Relaxed surfaces of Nb2WSe2S4 (Cm)

Miller indices refer to the conventional cell with roughly a = 5.8 Å, b = 10.0 Å, c = 6.9 Å, beta = 106.3°. A slab's termination, or an adsorbate's site, needn't be the most stable one. Unless it was free, the lattice is the bulk crystal's, which may come from another functional.

A (001) slab (6 Nb, 12 S, 6 Se and 3 W atoms), relaxed in r2SCAN+rVV10 with the first 9 atoms held:
27
Lattice="5.7604 0 0 2.8802 5.001 0 0 0 30.4784" pbc="T T F"
S 2.925 0 13.613
S 5.73 1.623 13.659
S 2.85 3.378 13.659
W 4.773 0 15.169
Nb 1.928 1.652 15.156
Nb 4.808 3.349 15.156
S 2.912 0 16.701
Se 5.736 1.637 16.865
Se 2.856 3.364 16.865
S 4.842 0 7.379
S 1.886 1.619 7.428
S 4.767 3.382 7.428
W 0.927 0 8.942
Nb 3.846 1.654 8.923
Nb 6.726 3.347 8.923
S 4.826 0 10.467
Se 1.893 1.637 10.634
Se 4.773 3.364 10.634
S 1.004 0 19.846
S 3.812 1.623 19.894
S 6.692 3.378 19.894
W 2.852 0 21.396
Nb 5.77 1.653 21.388
Nb 2.89 3.348 21.388
S 0.994 0 22.93
Se 3.817 1.633 23.102
Se 6.697 3.368 23.102
